Relaxed structures: Pnma MoO3(100) on I4/mmm Ba4Sb2O(001)

2 cells of MoO3(100) on 1 of Ba4Sb2O(001), with [01-1] along [010]; the film is strained by +0.7% and −4.8% in the plane and +2.4% along its normal. The learned potential PET-MAD placed the film on the substrate, for up to three pairs of terminations. DFT then relaxed up to 6 Å on each side of the interface, with the rest of the substrate held and the rest of the film rigid, and the same atoms of each slab alone.

The strained slab of Pnma MoO3(100) alone (12 Mo and 36 O atoms), relaxed in r2SCAN+rVV10:
48
Lattice="5.2513 0 0 0 5.2513 0 0 0 33.6" pbc="T T F"
O 5.087 2.555 6.705
O 2.461 5.18 6.705
Mo 5.054 2.6 8.367
Mo 2.428 5.225 8.366
O 1.247 1.276 8.703
O 3.883 3.913 8.702
O 3.895 1.206 8.887
O 1.272 3.828 8.887
O 5.178 2.547 10.858
O 2.551 5.174 10.858
O 2.633 2.531 11.041
O 0.005 5.154 11.039
Mo 3.946 1.073 11.376
Mo 1.321 3.699 11.376
O 3.902 1.112 13.041
O 1.277 3.737 13.041
O 1.276 1.109 13.684
O 3.902 3.734 13.684
Mo 1.314 1.076 15.356
Mo 3.94 3.702 15.356
O 5.242 2.538 15.68
O 2.617 5.164 15.68
O 2.542 2.551 15.876
O 5.168 5.176 15.876
O 1.218 1.22 17.817
O 3.843 3.845 17.817
O 3.778 1.244 18.013
O 1.152 3.87 18.013
Mo 5.054 0.056 18.34
Mo 2.429 2.681 18.34
O 5.093 0.019 20.01
O 2.467 2.644 20.01
O 2.467 0.025 20.659
O 5.093 2.65 20.659
Mo 2.427 0.059 22.326
Mo 5.053 2.684 22.326
O 1.218 1.328 22.664
O 3.843 3.954 22.664
O 3.873 1.277 22.833
O 1.247 3.902 22.833
O 5.163 2.611 24.802
O 2.538 5.236 24.802
O 2.595 2.586 24.992
O 5.22 5.211 24.992
Mo 3.935 1.165 25.327
Mo 1.31 3.791 25.327
O 3.896 1.195 26.989
O 1.27 3.821 26.989
